Relaxed crystal structures

Sc6FeHg2 (P-62m), relaxed in PBEsol:
{"group": "P-62m", "cell": {"a": 7.857, "c": 3.478}, "sites": [["Sc", "3f", 0.3934, 0, 0], ["Sc", "3g", 0.7625, 0, 0.5], ["Fe", "1a", 0, 0, 0], ["Hg", "2d", "1/3", "2/3", 0.5]]}

Sc6FeZn2 (I4/mmm), relaxed in PBEsol:
{"group": "I4/mmm", "cell": {"a": 3.177, "c": 34.497}, "sites": [["Sc", "4e", 0, 0, 0.1154], ["Sc", "4e", 0, 0, 0.2154], ["Sc", "4e", 0, 0, 0.458], ["Fe", "2a", 0, 0, 0], ["Zn", "4e", 0, 0, 0.3349]]}

Sc6FePb2 (P-62m), relaxed in PBEsol:
{"group": "P-62m", "cell": {"a": 7.891, "c": 3.647}, "sites": [["Sc", "3f", 0.3793, 0, 0], ["Sc", "3g", 0.7696, 0, 0.5], ["Fe", "1a", 0, 0, 0], ["Pb", "2d", "1/3", "2/3", 0.5]]}

Zr6FeAl2 (P-62m), relaxed in PBEsol:
{"group": "P-62m", "cell": {"a": 7.868, "c": 3.274}, "sites": [["Zr", "3f", 0.3977, 0, 0], ["Zr", "3g", 0.7512, 0, 0.5], ["Fe", "1a", 0, 0, 0], ["Al", "2d", "1/3", "2/3", 0.5]]}
